Relaxed point defects in GaAsO4 (P3121)

Each is one defect in a periodic cell, named by the atoms that it adds and removes. Nearby atoms may have rearranged, and its site needn't be the most stable one. Unless it was free, the lattice is the bulk crystal's, which may come from another functional.

One interstitial He atom (As9Ga9HeO36), relaxed in r2SCAN with the lattice free:
55
Lattice="-0.0032 -0.0031 11.4483 7.556 4.2992 -11.4515 -0.0595 8.6866 11.4459" pbc="T T T"
O 5.902 3.872 -6.173
Ga 6.415 6.284 -3.814
O 5.728 4.686 -3.254
O 3.792 3.033 -2.347
O 6.306 7.372 -2.34
As 4.775 4.328 -1.91
As 7.317 8.649 -1.916
O 5.754 3.969 -0.588
Ga 1.404 2.377 -0.022
O 3.091 2.648 0.642
O 5.559 6.963 0.581
O 0.412 1.658 1.342
O 2.903 6.067 1.434
O 5.461 10.325 1.368
As 6.396 6.249 1.856
O 5.767 4.753 2.3
He 1.661 2.983 2.876
O 6.295 7.221 3.232
O 3.913 2.843 3.297
Ga 4.861 4.306 3.827
Ga 7.281 8.651 3.805
O 3.758 5.651 4.394
O 6.218 9.997 4.421
O 1.211 1.273 4.477
O 0.799 3.869 5.225
O 3.327 8.196 5.251
As 1.386 2.375 5.737
As 3.915 6.69 5.713
As 6.409 11.041 5.73
O 2.996 2.615 6.171
O 5.52 6.923 6.165
O 3.102 6.054 7.045
O 0.589 1.773 7.092
O 5.59 10.421 7.065
Ga 1.384 6.295 7.621
Ga 3.86 10.644 7.613
O 0.715 4.691 8.187
O 3.212 9.028 8.173
O 1.26 7.397 9.085
As 2.257 8.681 9.519
O 1.325 1.281 9.956
O 3.761 5.593 9.986
O 6.328 9.94 9.956
O 0.74 3.987 10.861
O 3.227 8.325 10.851
Ga 3.844 6.709 11.445
Ga 6.383 11.054 11.41
O 0.53 7.069 12.011
As 1.302 6.353 13.327
As 3.889 10.597 13.342
O 0.586 4.89 13.726
O 3.22 9.114 13.777
O 1.179 7.315 14.704
Ga 2.264 8.665 15.281
O 0.466 6.94 17.617
